Relaxed surfaces of In2Zr3Te6 (C2/m)

Miller indices refer to the conventional cell with roughly a = 7.0 Å, b = 12.0 Å, c = 8.7 Å, beta = 105.6°. A slab's termination, or an adsorbate's site, needn't be the most stable one. Unless it was free, the lattice is the bulk crystal's, which may come from another functional.

A (001) slab (4 In, 12 Te and 6 Zr atoms), relaxed in r2SCAN+rVV10:
22
Lattice="6.9329 0 0 3.4664 6.0124 0 0 0 31.2188" pbc="T T F"
In 6.938 1.984 7.755
Te 4.577 1.998 9.752
Te 8.101 4.037 9.752
Te 4.636 5.972 9.762
Zr 5.773 0.022 11.542
Zr 2.278 2.011 11.542
Zr 5.795 3.958 11.542
Te 3.468 4.015 13.33
Te 6.909 6.004 13.329
Te 6.934 1.983 13.361
In 4.585 1.99 15.609
In 8.096 4.022 15.61
Te 5.772 0.008 17.89
Te 2.28 1.997 17.889
Te 5.747 4.03 17.858
Zr 6.886 2.055 19.677
Zr 3.47 4.001 19.677
Zr 6.908 5.99 19.677
Te 1.112 0.04 21.457
Te 4.58 1.976 21.467
Te 8.104 4.014 21.467
In 5.743 4.028 23.464

A (130) slab (8 In, 24 Te and 12 Zr atoms), relaxed in r2SCAN+rVV10:
44
Lattice="8.4363 0 0 -2.8667 11.6652 0 0 0 28.7201" pbc="T T F"
In 4.73 6.805 7.663
Te 1.807 7.637 7.703
Te 4.332 0.012 8.175
Te 3.429 3.956 8.215
Zr 1.319 5.486 9.544
Zr 0.395 9.378 9.53
Zr 2.421 1.587 9.664
Te -0.037 3.038 10.085
Te -1.113 6.953 10.142
Te -1.967 10.855 10.11
In 6.3 0.417 10.493
In 5.409 4.376 10.647
Te 2.773 5.846 11.852
Te 1.819 9.665 11.853
Te 3.835 1.939 12.012
Zr 1.329 3.39 12.791
Zr 0.322 7.237 12.798
Zr -0.608 11.197 12.796
Te -0.134 0.985 13.484
Te -1.091 4.833 13.496
Te -2.035 8.765 13.506
In 3.643 10.208 14.349
In 4.629 6.194 14.371
Te 2.837 3.752 15.236
Te 1.871 7.637 15.214
Te 0.927 11.57 15.224
Zr 1.374 1.348 15.929
Zr 0.444 5.206 15.924
Zr -0.486 9.165 15.922
Te 7.304 2.798 16.708
Te 6.454 6.738 16.867
Te 5.5 10.556 16.868
In 5.73 0.361 18.073
In 4.839 4.321 18.227
Te 2.74 1.699 18.635
Te 1.803 5.547 18.61
Te 0.95 9.45 18.578
Zr 0.282 3.15 19.056
Zr -0.559 7.024 19.19
Zr -1.483 10.916 19.176
Te 7.71 0.781 20.505
Te 6.807 4.725 20.545
Te -1.971 8.766 21.017
In 3.543 9.597 21.057

A (13-1) slab (8 In, 24 Te and 12 Zr atoms), relaxed in r2SCAN+rVV10:
44
Lattice="9.3268 0 0 -4.1897 10.8584 0 0 0 28.2386" pbc="T T F"
Te -1.51 4.057 7.436
Te 6.147 0.401 7.458
Te 0.33 7.605 7.468
In 4.514 10.136 8.555
In 2.788 6.312 8.653
Zr 6.505 2.537 9.39
Zr -1.149 6.043 9.387
Zr 0.655 9.644 9.48
Te 4.22 1.319 10.723
Te -1.687 8.549 10.741
Te 5.899 4.975 10.807
Te 8.554 1.482 10.919
Te 2.829 8.651 10.907
Te 0.907 5.103 10.954
In 1.755 0.238 12.411
In 3.45 3.888 12.475
Zr 6.379 0.224 12.58
Zr -1.291 3.844 12.641
Zr 0.547 7.659 12.586
Te -1.665 6.372 14.026
Te 5.863 2.672 14.104
Te 2.699 6.547 14.134
Te -0.024 10.018 14.117
Te 4.396 10.06 14.122
Te 0.9 2.847 14.212
Zr 0.526 5.376 15.598
Zr 8.015 1.561 15.652
Zr 2.183 8.996 15.659
In 5.111 5.332 15.763
In -2.52 8.982 15.828
Te 5.733 0.569 17.332
Te 7.655 4.117 17.285
Te 0.008 7.738 17.32
Te 2.663 4.244 17.432
Te 0.922 0.671 17.498
Te 4.342 7.901 17.516
Zr 2.056 6.683 18.849
Zr 3.717 10.434 18.759
Zr 0.384 3.176 18.852
In 5.774 2.908 19.585
In -0.141 9.942 19.684
Te 8.232 1.615 20.77
Te 0.745 5.162 20.803
Te 2.415 8.819 20.781

A (20-1) slab (8 In, 24 Te and 12 Zr atoms), relaxed in r2SCAN+rVV10:
44
Lattice="10.1594 0 0 3.043 9.6929 0 0 0 28.7305" pbc="T T F"
Te 2.788 2.034 7.695
In 4.521 9.023 7.758
Te 10.013 4.845 8.188
Te 7.546 8.075 8.216
Zr 4.721 0.964 9.551
Zr 2.314 4.216 9.551
Zr 9.984 7.322 9.66
Te 7.456 0.438 10.102
Te 2.656 6.978 10.137
Te 5.135 3.776 10.151
In 8.422 3.578 10.5
In 5.943 6.866 10.659
Te 3.462 0.13 11.852
Te 1.163 3.274 11.859
Te 8.818 6.462 12.004
Zr 3.975 2.901 12.793
Zr 11.708 6.077 12.805
Zr 9.296 9.357 12.797
Te 6.73 2.428 13.51
Te 4.329 5.687 13.506
Te 12.065 8.865 13.509
In 9.741 2.198 14.356
In 5.018 8.638 14.374
Te 2.695 1.972 15.222
Te 10.431 5.15 15.225
Te 8.03 8.408 15.221
Zr 5.463 1.479 15.933
Zr 3.052 4.76 15.926
Zr 10.785 7.935 15.937
Te 5.941 4.374 16.727
Te 8.255 1.013 16.879
Te 3.437 7.562 16.871
In 8.817 3.97 18.072
In 6.337 7.259 18.231
Te 4.261 0.705 18.628
Te 1.944 3.858 18.594
Te 9.625 7.06 18.58
Zr 4.775 3.514 19.071
Zr 6.996 0.179 19.179
Zr 2.286 6.621 19.18
Te 7.214 2.761 20.515
Te 4.746 5.991 20.543
In 10.239 1.814 20.972
Te 11.971 8.802 21.035
